Relaxed point defects in SrCa3N2F2 (P2/c)

Each is one defect in a periodic cell, named by the atoms that it adds and removes. Nearby atoms may have rearranged, and its site needn't be the most stable one. Unless it was free, the lattice is the bulk crystal's, which may come from another functional.

One F vacancy (Ca18F11N12Sr6, charge +1), relaxed in r2SCAN:
47
Lattice="-1.7311 -7.3791 5.8277 6.0901 -7.3791 -0.0439 4.359 7.3791 5.7838" pbc="T T T"
Ca 5.662 -8.079 1.418
Ca 5.642 -4.848 1.394
Sr 2.596 -2.681 1.424
F 6.596 -2.874 2.748
N 6.756 -6.318 2.814
F 0.473 -2.9 2.781
N 3.677 -8.39 2.934
F 3.843 -4.486 2.946
N 3.673 -1.052 2.946
Ca 4.876 -2.56 4.241
Ca 4.784 -9.923 4.31
Ca 4.78 -6.655 4.321
Sr 1.695 -4.699 4.286
Sr 7.842 -4.679 4.323
Ca 7.851 -0.627 4.318
Ca 1.718 -0.537 4.317
Ca 4.773 0.669 4.35
Ca 1.76 -7.965 4.367
N 5.909 -8.436 5.726
F -0.373 -4.501 5.72
F 5.696 -4.449 5.688
N 5.85 -1.06 5.74
F 5.732 2.904 5.689
N -0.187 -8.389 5.769
N 2.826 -6.279 5.848
F 9.068 -2.881 5.827
N 8.91 1 5.787
N 2.823 1.051 5.849
F 2.982 -10.273 5.876
Ca 3.923 -8.084 7.226
Ca 6.988 -6.821 7.222
Sr 6.963 -2.688 7.235
Ca 6.989 0.598 7.225
Ca 3.91 2.591 7.227
Ca 0.87 -6.75 7.259
Ca 3.982 -4.895 7.334
Sr 0.819 -2.721 7.29
Ca 3.96 -0.598 7.291
F 4.869 -2.954 8.615
N 5.037 1.065 8.649
N 5.04 -6.406 8.656
N 1.977 -1.071 8.719
F 2.133 -4.488 8.795
F 8.209 -4.471 8.754
Sr 6.114 -4.716 10.149
Ca 3.078 -2.553 10.155
Ca 3.053 0.693 10.176

One F vacancy (Ca18F11N12Sr6, charge -1), relaxed in r2SCAN:
47
Lattice="-1.7311 -7.3791 5.8277 6.0901 -7.3791 -0.0439 4.359 7.3791 5.7838" pbc="T T T"
Ca 5.658 -8.074 1.414
Ca 5.658 -4.843 1.407
Sr 2.611 -2.668 1.464
F 0.444 -2.92 2.747
N 6.758 -6.355 2.8
F 6.551 -2.935 2.774
N 3.689 -8.411 2.92
F 3.824 -4.536 2.877
N 3.712 -0.987 2.891
Ca 4.801 -9.911 4.327
Ca 1.731 -8.012 4.332
Ca 4.794 -6.697 4.326
Sr 7.836 -4.706 4.291
Ca 4.761 -2.519 4.34
Ca 7.84 -0.58 4.308
Ca 4.793 0.709 4.317
Sr 1.75 -4.723 4.356
Ca 1.78 -0.629 4.391
N 5.853 -8.376 5.74
F -0.402 -4.481 5.704
F 5.799 -4.535 5.715
N 5.919 -1.004 5.721
F 5.742 2.911 5.711
N -0.206 -8.408 5.786
N 2.82 -6.391 5.824
F 9.066 -2.905 5.824
N 8.92 1.027 5.794
N 2.823 1.053 5.835
F 2.975 -10.285 5.87
Ca 3.927 -8.058 7.239
Ca 6.956 -6.761 7.211
Ca 3.907 -4.839 7.214
Sr 6.953 -2.672 7.212
Ca 3.904 -0.697 7.212
Ca 6.971 0.607 7.227
Ca 3.927 2.537 7.247
Ca 0.882 -6.785 7.261
Sr 0.877 -2.656 7.253
N 5.016 1.007 8.63
N 5.037 -6.328 8.651
F 8.206 -4.471 8.745
F 2.147 -4.485 8.847
F 4.97 -2.848 8.758
N 1.941 -1.008 8.778
Sr 6.108 -4.693 10.142
Ca 3.058 -2.531 10.151
Ca 3.061 0.687 10.155

One N vacancy (Ca18F12N11Sr6, charge +3), relaxed in r2SCAN:
47
Lattice="-1.7311 -7.3791 5.8277 6.0901 -7.3791 -0.0439 4.359 7.3791 5.7838" pbc="T T T"
Ca 5.644 -8.094 1.379
Ca 5.653 -4.854 1.407
Sr 2.645 -2.641 1.378
N 6.75 -6.384 2.827
F 0.476 -2.888 2.775
F 6.581 -2.876 2.763
N 3.707 -0.995 2.873
N 3.644 -8.337 2.979
F 3.837 -4.574 3.055
Ca 1.522 -8.194 4.044
Ca 4.909 -6.679 4.217
Sr 1.596 -4.553 4.153
Ca 4.73 -9.873 4.327
Sr 7.833 -4.671 4.3
Ca 4.762 -2.566 4.35
Ca 1.75 -0.586 4.346
Ca 7.857 -0.616 4.32
Ca 4.773 0.703 4.311
N 5.841 -8.378 5.728
F 5.662 -4.537 5.701
N 5.87 -1.052 5.738
F 5.733 2.93 5.672
N -0.125 -8.329 5.756
N 8.924 0.993 5.802
N 2.803 1.057 5.811
F 3.038 -10.372 5.911
F -0.159 -4.671 5.889
F 2.956 -3.245 5.853
F 9.108 -2.839 5.853
Ca 6.946 -6.75 7.192
Sr 7.029 -2.666 7.189
Ca 3.897 -0.6 7.196
Ca 6.966 0.637 7.202
Ca 3.903 2.574 7.192
Ca 0.746 -6.743 7.334
Sr 0.904 -2.67 7.253
Ca 4.066 -8.294 7.427
Ca 4.083 -4.606 7.454
N 4.97 -6.341 8.576
F 2.087 -4.555 8.647
F 4.962 -2.847 8.723
N 1.978 -1.031 8.743
N 5.031 1.058 8.651
F 8.241 -4.448 8.783
Ca 3.04 0.733 10.149
Sr 6.151 -4.736 10.182
Ca 3.035 -2.511 10.195

One N vacancy (Ca18F12N11Sr6, charge +1), relaxed in r2SCAN:
47
Lattice="-1.7311 -7.3791 5.8277 6.0901 -7.3791 -0.0439 4.359 7.3791 5.7838" pbc="T T T"
Ca 5.644 -8.097 1.389
Ca 5.654 -4.852 1.396
Sr 2.626 -2.69 1.414
F 6.582 -2.887 2.749
N 6.759 -6.379 2.82
F 0.489 -2.904 2.806
N 3.671 -8.389 2.939
N 3.703 -1.032 2.9
F 3.836 -4.504 2.967
Ca 1.661 -8.056 4.232
Ca 4.765 -9.922 4.337
Ca 4.865 -6.722 4.266
Sr 7.84 -4.7 4.306
Sr 1.676 -4.641 4.261
Ca 4.789 -2.552 4.335
Ca 7.843 -0.602 4.303
Ca 4.786 0.698 4.326
Ca 1.769 -0.624 4.371
N 5.88 -8.408 5.728
F -0.394 -4.466 5.678
F 5.721 -4.479 5.713
N 5.894 -1.031 5.723
F 5.743 2.893 5.701
N -0.174 -8.399 5.766
F 9.088 -2.892 5.844
N 2.82 1.029 5.828
N 8.915 1.008 5.789
F 2.992 -10.338 5.889
F 2.985 -2.865 5.854
Ca 6.967 -6.776 7.211
Sr 6.991 -2.677 7.204
Ca 3.914 -0.686 7.213
Ca 6.968 0.611 7.204
Ca 3.915 2.543 7.221
Ca 3.999 -8.168 7.33
Ca 0.81 -6.833 7.305
Ca 3.986 -4.75 7.338
Sr 0.897 -2.698 7.259
N 5.003 -6.34 8.61
F 4.895 -2.882 8.634
F 8.207 -4.482 8.734
N 1.955 -1.03 8.745
N 5.037 1.038 8.656
F 2.172 -4.432 8.848
Sr 6.123 -4.711 10.148
Ca 3.044 -2.538 10.163
Ca 3.044 0.701 10.151

One N vacancy (Ca18F12N11Sr6, charge -1), loosely relaxed in r2SCAN:
47
Lattice="-1.7311 -7.3791 5.8277 6.0901 -7.3791 -0.0439 4.359 7.3791 5.7838" pbc="T T T"
Ca 5.804 -4.883 1.306
Ca 5.63 -8.111 1.403
Sr 2.649 -2.696 1.475
N 6.707 -6.491 2.848
F 0.443 -2.91 2.777
F 6.612 -2.748 2.841
N 3.633 -8.388 2.878
F 3.866 -4.51 2.994
N 3.711 -1.045 2.959
Ca 1.67 -8.053 4.231
Ca 4.825 -6.631 4.247
Sr 7.925 -4.724 4.168
Ca 4.74 -9.771 4.338
Ca 7.838 -0.612 4.289
Ca 4.804 0.693 4.348
Sr 1.543 -4.653 4.372
Ca 4.803 -2.554 4.356
Ca 1.752 -0.607 4.378
F 5.193 -11.869 4.971
N 5.883 -8.362 5.738
F 5.757 -4.483 5.67
N 5.91 -1.012 5.722
N -0.158 -8.428 5.792
F 9.097 -2.908 5.842
N 2.838 1.002 5.812
N 8.92 0.973 5.782
F 2.989 -10.354 5.931
F 5.902 2.77 5.902
F 3.121 -2.78 5.984
Ca 6.975 -6.667 7.213
Sr 6.963 -2.674 7.168
Ca 3.923 -0.7 7.205
Ca 6.958 0.657 7.192
Ca 3.907 2.52 7.225
Ca 4.011 -8.158 7.341
Ca 0.819 -6.844 7.316
Sr 0.931 -2.579 7.258
Ca 3.851 -4.771 7.372
F 7.969 -4.684 8.41
N 5.013 -6.362 8.624
F 4.925 -2.856 8.659
N 5.017 1.008 8.656
N 1.994 -1.004 8.782
F 2.526 -4.5 9.308
Sr 6.149 -4.727 10.141
Ca 3.043 0.68 10.146
Ca 3.067 -2.488 10.191

One N vacancy (Ca18F12N11Sr6, charge +2, atomic moments summing to 0.3 μB), relaxed in r2SCAN:
47
Lattice="-1.7311 -7.3791 5.8277 6.0901 -7.3791 -0.0439 4.359 7.3791 5.7838" pbc="T T T"
Ca 5.642 -8.096 1.381
Ca 5.652 -4.852 1.4
Sr 2.631 -2.677 1.407
F 6.571 -2.864 2.742
N 6.758 -6.381 2.819
F 0.514 -2.928 2.833
N 3.708 -1.005 2.877
N 3.667 -8.379 2.957
F 3.838 -4.527 3.011
Ca 1.596 -8.149 4.141
Ca 4.886 -6.709 4.24
Sr 1.658 -4.641 4.239
Ca 4.763 -9.914 4.343
Sr 7.836 -4.691 4.304
Ca 4.778 -2.548 4.338
Ca 7.847 -0.603 4.309
Ca 4.782 0.707 4.325
Ca 1.766 -0.615 4.365
N 5.856 -8.38 5.731
F -0.318 -4.508 5.742
F 5.68 -4.505 5.698
N 5.888 -1.037 5.726
F 5.739 2.9 5.693
N -0.151 -8.376 5.765
F 2.964 -2.975 5.846
N 2.815 1.037 5.822
N 8.918 1.004 5.795
F 3.005 -10.34 5.895
F 9.103 -2.879 5.853
Ca 6.962 -6.755 7.208
Sr 7.012 -2.678 7.193
Ca 3.904 -0.664 7.201
Ca 6.967 0.617 7.202
Ca 3.916 2.546 7.216
Ca 0.785 -6.804 7.316
Sr 0.892 -2.673 7.258
Ca 4.031 -8.219 7.375
Ca 4.022 -4.692 7.378
N 4.985 -6.327 8.594
F 8.219 -4.48 8.748
F 4.922 -2.858 8.667
N 1.96 -1.027 8.746
N 5.041 1.031 8.663
F 2.14 -4.458 8.762
Ca 3.039 0.709 10.146
Sr 6.136 -4.718 10.164
Ca 3.031 -2.533 10.174

One Sr vacancy (Ca18F12N12Sr5, charge -2), relaxed in r2SCAN:
47
Lattice="-1.7311 -7.3791 5.8277 6.0901 -7.3791 -0.0439 4.359 7.3791 5.7838" pbc="T T T"
Ca 5.659 -8.03 1.409
Ca 5.723 -4.767 1.392
Sr 2.61 -2.71 1.436
N 6.779 -6.328 2.766
F 0.507 -2.875 2.821
F 6.464 -2.945 2.83
N 3.662 -8.399 2.88
N 3.67 -1.039 2.917
F 3.835 -4.463 2.986
Sr 7.873 -4.662 4.206
Ca 4.804 -9.883 4.343
Ca 1.756 -7.925 4.335
Ca 4.761 -6.611 4.295
Ca 4.796 -2.543 4.333
Ca 7.883 -0.625 4.279
Ca 4.786 0.686 4.31
Ca 1.703 -0.599 4.354
Sr 1.703 -4.595 4.48
N 5.767 -8.251 5.558
F -0.513 -4.569 5.555
F 5.735 -4.427 5.628
N 5.916 -1.017 5.733
F 5.767 2.861 5.724
N -0.164 -8.429 5.795
N 2.795 -6.331 5.848
F 9.063 -2.912 5.794
N 2.815 0.993 5.833
N 8.899 1.063 5.826
F 2.98 -10.263 5.871
F 3.152 -2.953 5.855
Ca 3.989 -8.127 7.212
Ca 6.975 -7.062 7.206
Ca 3.905 -4.836 7.24
Sr 6.974 -2.687 7.2
Ca 3.881 -0.742 7.243
Ca 6.949 0.62 7.21
Ca 3.901 2.511 7.247
Ca 0.903 -6.814 7.277
N 5.057 -6.405 8.624
F 4.878 -2.929 8.592
F 8.224 -4.403 8.739
N 5.057 1.086 8.657
N 2.094 -0.893 8.898
F 2.295 -4.658 8.979
Sr 6.129 -4.735 10.097
Ca 3.049 -2.527 10.107
Ca 3.095 0.742 10.19

One Sr vacancy (Ca18F12N12Sr5, charge -1, atomic moments summing to 0.7 μB), loosely relaxed in r2SCAN:
47
Lattice="-1.7311 -7.3791 5.8277 6.0901 -7.3791 -0.0439 4.359 7.3791 5.7838" pbc="T T T"
Ca 5.656 -8.05 1.412
Ca 5.721 -4.787 1.399
Sr 2.618 -2.699 1.444
N 6.772 -6.355 2.784
F 0.515 -2.879 2.837
F 6.484 -2.935 2.822
N 3.682 -8.412 2.908
N 3.683 -1.028 2.916
F 3.833 -4.491 2.98
Sr 7.87 -4.661 4.192
Ca 4.8 -9.912 4.341
Ca 1.755 -7.944 4.331
Ca 4.77 -6.631 4.306
Ca 4.797 -2.543 4.33
Ca 7.831 -0.614 4.291
Ca 4.783 0.711 4.312
Ca 1.739 -0.61 4.354
Sr 1.712 -4.614 4.479
N 5.809 -8.278 5.618
F -0.512 -4.586 5.552
F 5.743 -4.455 5.644
N 5.908 -1.008 5.732
F 5.773 2.868 5.733
N -0.195 -8.443 5.759
N 2.812 -6.356 5.847
F 9.06 -2.897 5.778
N 2.81 1.015 5.834
N 8.911 1.033 5.796
F 2.988 -10.269 5.88
F 3.129 -2.927 5.863
Ca 3.977 -8.125 7.248
Ca 6.957 -6.891 7.189
Ca 3.891 -4.825 7.238
Sr 6.974 -2.68 7.2
Ca 3.911 -0.734 7.191
Ca 6.956 0.626 7.216
Ca 3.916 2.52 7.24
Ca 0.896 -6.814 7.269
N 5.057 -6.374 8.63
F 4.867 -2.911 8.59
F 8.22 -4.429 8.733
N 5.034 1.062 8.654
N 2.055 -0.918 8.842
F 2.287 -4.605 8.972
Sr 6.125 -4.72 10.116
Ca 3.066 -2.571 10.129
Ca 3.093 0.744 10.182

One Ca vacancy (Ca17F12N12Sr6, charge -2), relaxed in r2SCAN:
47
Lattice="-1.7311 -7.3791 5.8277 6.0901 -7.3791 -0.0439 4.359 7.3791 5.7838" pbc="T T T"
Ca 5.667 -7.798 1.408
Sr 2.677 -2.698 1.435
F 0.559 -2.975 2.848
N 3.718 -8.349 2.885
N 3.739 -1.047 2.913
N 6.886 -6.528 2.996
F 3.773 -4.403 3.106
F 6.8 -2.659 3.073
Ca 7.79 -0.696 4.235
Ca 4.791 -9.897 4.32
Ca 4.822 -6.64 4.278
Sr 7.801 -4.753 4.271
Sr 1.734 -4.739 4.345
Ca 4.807 -2.579 4.3
Ca 4.786 0.66 4.337
Ca 1.781 -8.017 4.377
Ca 1.782 -0.69 4.405
F 2.76 -9.975 5.551
F -0.32 -4.387 5.555
N 8.797 0.853 5.613
F 5.724 -4.475 5.693
F 5.754 2.908 5.715
N -0.21 -8.38 5.788
N 5.862 -8.424 5.773
F 9.058 -2.997 5.8
F 2.926 -2.911 5.848
N 5.84 -1.048 5.756
N 2.821 -6.35 5.872
N 2.84 1.014 5.87
Ca 3.922 -8.032 7.22
Ca 6.976 -6.823 7.227
Sr 7.001 -2.646 7.212
Ca 6.988 0.608 7.182
Ca 3.933 2.531 7.246
Ca 0.855 -6.793 7.308
Ca 3.925 -4.822 7.252
Sr 0.776 -2.757 7.26
Ca 3.933 -0.704 7.265
N 5.012 -6.332 8.616
F 4.878 -2.894 8.618
N 5.025 1 8.63
F 8.22 -4.447 8.737
N 1.974 -1.08 8.707
F 2.113 -4.498 8.791
Sr 6.16 -4.742 10.185
Ca 3.043 -2.516 10.18
Ca 3.033 0.711 10.195

One Ca vacancy (Ca17F12N12Sr6, charge -1, atomic moments summing to 0.7 μB), loosely relaxed in r2SCAN:
47
Lattice="-1.7311 -7.3791 5.8277 6.0901 -7.3791 -0.0439 4.359 7.3791 5.7838" pbc="T T T"
Ca 5.689 -7.989 1.438
Sr 2.685 -2.701 1.444
F 0.536 -2.937 2.827
N 3.71 -8.378 2.886
N 6.839 -6.53 2.934
N 3.731 -1.027 2.915
F 3.776 -4.417 3.091
F 6.815 -2.626 3.09
Ca 7.792 -0.691 4.235
Ca 4.785 -9.914 4.337
Ca 4.797 -6.639 4.272
Sr 1.733 -4.725 4.345
Sr 7.795 -4.739 4.258
Ca 4.802 -2.568 4.303
Ca 4.774 0.681 4.341
Ca 1.783 -8.036 4.387
Ca 1.775 -0.665 4.389
F 2.76 -10.005 5.562
F -0.324 -4.408 5.571
F 5.725 -4.472 5.691
N 8.843 0.862 5.667
F 5.777 2.889 5.725
N -0.211 -8.404 5.783
N 5.869 -8.41 5.756
F 9.059 -2.964 5.799
N 5.874 -1.018 5.754
N 2.827 -6.354 5.865
F 2.938 -2.889 5.861
N 2.823 1.033 5.85
Ca 3.931 -8.03 7.222
Ca 6.973 -6.804 7.22
Ca 3.921 -4.825 7.245
Sr 6.988 -2.663 7.208
Ca 3.922 -0.702 7.247
Ca 6.959 0.596 7.244
Ca 3.932 2.537 7.244
Ca 0.854 -6.784 7.277
Sr 0.783 -2.738 7.259
F 4.881 -2.906 8.622
N 5.019 0.995 8.633
N 5.031 -6.319 8.655
F 8.206 -4.471 8.74
N 1.971 -1.045 8.737
F 2.104 -4.493 8.78
Sr 6.13 -4.694 10.145
Ca 3.05 -2.53 10.163
Ca 3.098 0.699 10.178

One interstitial F atom (Ca18F13N12Sr6, charge +1), loosely relaxed in r2SCAN:
49
Lattice="-1.7311 -7.3791 5.8277 6.0901 -7.3791 -0.0439 4.359 7.3791 5.7838" pbc="T T T"
Ca 5.629 -4.891 1.332
Sr 2.591 -2.639 1.26
Ca 5.564 -8.128 1.373
F 0.457 -2.915 2.704
N 6.715 -6.371 2.773
F 3.76 -4.485 2.801
F 6.62 -2.875 2.766
N 3.663 -1.011 2.806
N 3.623 -8.344 2.858
Sr 1.694 -4.716 4.234
Sr 7.809 -4.691 4.241
Ca 4.735 -2.542 4.208
Ca 7.787 -0.708 4.188
Ca 4.756 0.699 4.239
Ca 4.738 -9.918 4.274
Ca 1.704 -7.966 4.263
Ca 4.762 -6.659 4.268
Ca 1.735 -0.644 4.254
N 5.87 -8.396 5.619
F -0.387 -4.49 5.643
F 5.682 -4.502 5.587
F 2.835 -2.863 5.624
N 5.86 -1.006 5.606
N 2.765 -6.384 5.739
F 9.058 -2.895 5.748
N 8.883 0.915 5.738
N 2.777 1.013 5.736
N -0.41 -8.122 5.805
F 5.811 2.585 5.828
F 3.205 -10.305 6.035
Ca 3.89 -8.123 7.137
Ca 6.911 -6.779 7.099
Ca 3.876 -4.875 7.133
Ca 3.866 -0.737 7.12
Ca 6.873 0.688 7.082
Ca 3.878 2.512 7.146
Ca 0.852 -6.691 7.237
Sr 0.843 -2.674 7.161
Sr 6.859 -2.648 7.151
F 4.54 -2.852 8.029
N 4.971 -6.401 8.529
N 4.947 0.948 8.567
F 2.075 -4.47 8.708
F 8.196 -4.485 8.675
N 1.91 -0.985 8.652
Sr 6.11 -4.834 10.021
Ca 3.076 -2.466 10.013
Ca 2.981 0.778 10.035
F 5.335 -2.682 10.42

One interstitial F atom (Ca18F13N12Sr6, charge -1), loosely relaxed in r2SCAN:
49
Lattice="-1.7311 -7.3791 5.8277 6.0901 -7.3791 -0.0439 4.359 7.3791 5.7838" pbc="T T T"
Ca 5.687 -8.153 1.421
Ca 5.674 -5.013 1.43
Sr 2.698 -2.658 1.35
N 6.822 -6.386 2.839
F 0.542 -2.883 2.809
N 3.74 -8.367 2.888
N 3.739 -1.029 2.901
F 3.925 -4.465 2.977
F 6.977 -2.682 3.372
Ca 1.768 -7.974 4.331
Ca 4.836 -6.676 4.318
Sr 7.888 -4.756 4.332
Sr 1.782 -4.687 4.334
Ca 4.849 -2.527 4.336
Ca 7.842 -0.67 4.285
Ca 1.793 -0.633 4.324
Ca 4.805 0.672 4.333
Ca 4.702 -9.868 4.419
F 2.435 -10.024 5.185
N 5.98 -8.306 5.662
F 5.764 -4.458 5.712
F 5.742 2.916 5.67
N -0.227 -8.38 5.775
N 2.859 -6.344 5.805
F -0.18 -4.802 5.825
N 5.88 -0.998 5.779
N 8.906 0.989 5.769
F 2.965 -2.907 5.862
F 9.104 -2.89 5.861
N 2.885 1.026 5.864
F 4.306 -10.279 6.802
Ca 3.944 -8.018 7.216
Ca 6.999 -6.787 7.197
Ca 0.87 -6.74 7.208
Ca 3.926 -4.828 7.222
Sr 6.981 -2.662 7.239
Ca 3.935 -0.685 7.245
Ca 6.978 0.589 7.213
Sr 0.751 -2.665 7.273
Ca 3.961 2.555 7.256
F 4.837 -2.93 8.55
N 5.019 -6.377 8.604
N 5.049 1.05 8.637
N 1.983 -1.022 8.734
F 2.125 -4.459 8.764
F 8.241 -4.448 8.762
Sr 6.094 -4.784 10.087
Ca 3.074 -2.529 10.132
Ca 3.076 0.685 10.163

One interstitial N atom (Ca18F12N13Sr6, charge +1, atomic moments summing to 1.2 μB), loosely relaxed in r2SCAN:
49
Lattice="-1.7311 -7.3791 5.8277 6.0901 -7.3791 -0.0439 4.359 7.3791 5.7838" pbc="T T T"
Ca 5.483 -4.538 1.112
Ca 5.626 -7.998 1.308
Sr 2.556 -2.636 1.418
N 6.646 -5.892 2.42
F 6.574 -2.823 2.703
F 0.516 -2.975 2.791
N 3.749 -8.334 2.857
F 3.822 -4.435 2.858
N 3.732 -1.047 2.906
N 7.007 -6.845 3.157
Ca 4.841 -9.878 4.233
Ca 1.778 -7.988 4.331
Sr 1.753 -4.718 4.307
Ca 4.853 -2.573 4.278
Ca 7.844 -0.578 4.264
Ca 4.821 0.678 4.315
Ca 4.785 -6.716 4.384
Sr 7.933 -4.708 4.381
Ca 1.977 -0.869 4.605
F 5.751 -4.535 5.594
F -0.421 -4.392 5.584
F 5.724 2.94 5.648
F 2.869 -10.148 5.684
N 5.909 -8.434 5.735
N 5.916 -1.035 5.698
N 8.898 1.107 5.733
N -0.218 -8.333 5.776
N 2.852 -6.365 5.812
F 9.071 -2.925 5.782
F 2.945 -2.85 5.781
N 2.863 1.009 5.838
Ca 3.977 -8.094 7.25
Ca 6.992 -6.795 7.216
Ca 3.939 -4.843 7.204
Sr 6.993 -2.642 7.201
Ca 6.982 0.648 7.197
Ca 3.954 2.535 7.24
Ca 0.998 -6.805 7.254
Sr 0.862 -2.725 7.279
Ca 3.991 -0.701 7.275
N 5.03 -6.34 8.594
F 4.864 -2.854 8.568
N 5.044 1.013 8.625
F 2.081 -4.576 8.732
F 8.206 -4.455 8.688
N 1.966 -1.044 8.729
Sr 6.061 -4.672 10.029
Ca 3.078 -2.502 10.146
Ca 3.072 0.743 10.127

One interstitial N atom (Ca18F12N13Sr6, charge +3), loosely relaxed in r2SCAN:
49
Lattice="-1.7311 -7.3791 5.8277 6.0901 -7.3791 -0.0439 4.359 7.3791 5.7838" pbc="T T T"
Ca 5.492 -4.527 1.146
Ca 5.563 -8.159 1.234
Sr 2.546 -2.636 1.401
N 6.599 -6.031 2.529
F 6.558 -2.902 2.668
F 0.496 -2.971 2.763
N 3.747 -8.35 2.856
F 3.871 -4.442 2.889
N 3.673 -0.993 2.907
N 0.977 0.493 3.262
Ca 4.831 -9.888 4.215
Ca 1.763 -8.01 4.314
Sr 1.756 -4.722 4.302
Ca 4.858 -2.579 4.294
Ca 7.848 -0.562 4.262
Ca 4.82 0.712 4.304
Ca 4.716 -6.702 4.383
Sr 7.959 -4.571 4.41
Ca 2.044 -0.929 4.679
F 5.753 -4.523 5.571
F 5.711 2.953 5.625
F 2.908 -10.149 5.73
N 5.942 -8.365 5.659
F -0.389 -4.412 5.678
N 5.907 -1.028 5.677
N -0.223 -8.324 5.784
N 2.86 -6.393 5.797
F 2.959 -2.864 5.788
F 9.098 -2.85 5.818
N 2.821 1.059 5.768
N 8.95 1.102 5.799
Ca 3.983 -8.084 7.247
Ca 1.032 -6.77 7.198
Ca 6.987 -6.736 7.208
Ca 3.933 -4.845 7.192
Sr 6.957 -2.65 7.213
Ca 6.985 0.646 7.207
Ca 3.964 2.552 7.244
Sr 0.885 -2.701 7.276
Ca 4.007 -0.703 7.291
N 5.03 -6.341 8.6
F 1.963 -4.642 8.608
F 4.867 -2.844 8.589
N 5.035 1.013 8.61
F 8.2 -4.475 8.684
N 1.959 -1.027 8.71
Sr 6.066 -4.667 10.04
Ca 3.104 -2.486 10.13
Ca 3.079 0.761 10.133

One interstitial N atom (Ca18F12N13Sr6, charge -1), loosely relaxed in r2SCAN:
49
Lattice="-1.7311 -7.3791 5.8277 6.0901 -7.3791 -0.0439 4.359 7.3791 5.7838" pbc="T T T"
Ca 5.69 -8.048 1.447
Ca 5.654 -4.863 1.404
Sr 2.655 -2.604 1.366
F 0.368 -2.777 2.604
N 6.783 -6.357 2.827
F 3.787 -4.47 2.791
F 6.616 -2.971 2.8
N 3.645 -8.337 2.939
N 3.674 -1.127 3.021
Sr 1.577 -4.387 4.141
Sr 7.83 -4.715 4.308
Ca 4.802 0.638 4.318
Ca 4.717 -9.867 4.353
Ca 1.769 -7.75 4.394
Ca 4.735 -6.672 4.418
Ca 4.762 -2.602 4.402
Ca 1.761 -0.602 4.365
Ca 7.9 -0.638 4.374
N 2.548 -5.812 5.536
F -0.516 -4.425 5.62
N 5.991 -8.527 5.726
N -0.185 -8.334 5.736
F 5.725 -4.562 5.719
N 5.903 -1.042 5.744
F 5.722 2.96 5.66
F 9.032 -2.862 5.777
N 2.812 1.034 5.835
N 8.928 1.005 5.803
F 3.021 -10.38 5.923
F 3.044 -2.686 5.939
N 3.131 -6.883 6.22
Ca 6.965 -6.858 7.228
Sr 0.968 -2.788 7.234
Ca 3.924 -0.675 7.225
Ca 6.972 0.653 7.245
Ca 3.881 2.579 7.175
Ca 0.983 -6.74 7.272
Ca 3.94 -4.975 7.26
Sr 6.954 -2.642 7.261
Ca 4.081 -8.321 7.442
F 4.825 -3.041 8.572
N 4.974 1.127 8.571
N 5.108 -6.431 8.74
F 8.189 -4.425 8.727
N 1.974 -1.076 8.745
F 2.11 -4.659 8.759
Sr 6.114 -4.728 10.139
Ca 3.104 -2.509 10.158
Ca 3.077 0.738 10.156

One interstitial N atom (Ca18F12N13Sr6, charge -3), loosely relaxed in r2SCAN:
49
Lattice="-1.7311 -7.3791 5.8277 6.0901 -7.3791 -0.0439 4.359 7.3791 5.7838" pbc="T T T"
Ca 5.675 -4.88 1.391
Ca 5.59 -8.094 1.462
Sr 2.419 -2.675 1.663
F -0.201 -2.953 2.085
N 6.663 -6.456 2.915
F 6.576 -2.912 2.916
N 3.634 -8.506 3.008
F 3.845 -4.437 3.03
N 3.717 -0.999 3.002
F 1.385 -2.712 3.923
Sr 7.767 -4.778 4.31
Ca 5.082 -10.103 4.384
Ca 4.743 -6.839 4.418
Ca 4.701 -2.597 4.389
Ca 7.834 -0.731 4.367
Ca 1.734 -0.581 4.41
Ca 4.783 0.617 4.385
Ca 1.754 -8.232 4.476
Sr 1.706 -4.978 4.467
F 8.777 -2.788 5.513
F 5.685 2.835 5.746
N -0.253 -8.452 5.843
N 5.85 -8.376 5.844
N -0.347 -4.648 5.82
F 5.722 -4.541 5.781
N 5.85 -1.134 5.803
N 8.792 0.912 5.867
N 2.788 0.97 5.857
F 2.709 -10.256 5.957
N 2.868 -6.53 5.953
F 3.147 -3.009 6.157
Ca 0.756 -6.699 7.232
Sr 0.828 -2.801 7.197
Ca 3.887 -8.17 7.318
Ca 6.953 -6.839 7.331
Ca 3.903 -4.975 7.308
Sr 7.013 -2.773 7.28
Ca 3.893 -0.849 7.318
Ca 6.921 0.448 7.305
Ca 3.908 2.305 7.293
F 8.032 -4.757 8.619
N 5.001 0.828 8.654
N 5.008 -6.408 8.751
F 4.915 -2.912 8.769
N 1.952 -1.081 8.787
F 2.117 -4.534 8.872
Sr 6.101 -4.78 10.24
Ca 2.996 -2.553 10.215
Ca 3.077 0.742 10.288

One interstitial N atom (Ca18F12N13Sr6, charge +2, atomic moments summing to 0.6 μB), loosely relaxed in r2SCAN:
49
Lattice="-1.7311 -7.3791 5.8277 6.0901 -7.3791 -0.0439 4.359 7.3791 5.7838" pbc="T T T"
Ca 5.477 -4.559 1.127
Ca 5.602 -8.051 1.286
Sr 2.542 -2.62 1.407
N 6.588 -5.993 2.5
F 6.534 -2.815 2.639
F 0.514 -2.976 2.789
N 3.743 -8.348 2.861
F 3.859 -4.43 2.879
N 3.691 -0.985 2.91
N 0.95 0.462 3.214
Ca 4.836 -9.882 4.215
Ca 1.763 -8.001 4.315
Sr 1.755 -4.719 4.304
Ca 4.865 -2.576 4.289
Ca 7.848 -0.571 4.274
Ca 4.835 0.706 4.324
Ca 4.733 -6.704 4.385
Sr 7.948 -4.705 4.397
Ca 2.024 -0.894 4.663
F 5.75 -4.524 5.577
F 5.717 2.961 5.633
F 2.902 -10.152 5.724
N 5.929 -8.369 5.684
F -0.387 -4.414 5.674
N 5.902 -1.035 5.684
N 8.909 1.103 5.744
N -0.222 -8.321 5.778
N 2.863 -6.385 5.798
F 2.949 -2.855 5.777
F 9.071 -2.9 5.777
N 2.872 1.024 5.834
Ca 1.029 -6.765 7.208
Ca 7.013 -6.757 7.223
Ca 3.938 -4.846 7.195
Sr 6.982 -2.647 7.198
Ca 6.985 0.64 7.194
Ca 3.966 2.545 7.247
Ca 3.987 -8.091 7.258
Sr 0.879 -2.704 7.29
Ca 3.999 -0.694 7.293
N 5.031 -6.343 8.587
F 1.978 -4.652 8.613
F 4.859 -2.851 8.574
N 5.052 1.015 8.625
F 8.21 -4.459 8.697
N 1.959 -1.035 8.723
Sr 6.061 -4.667 10.033
Ca 3.088 -2.485 10.148
Ca 3.074 0.76 10.127
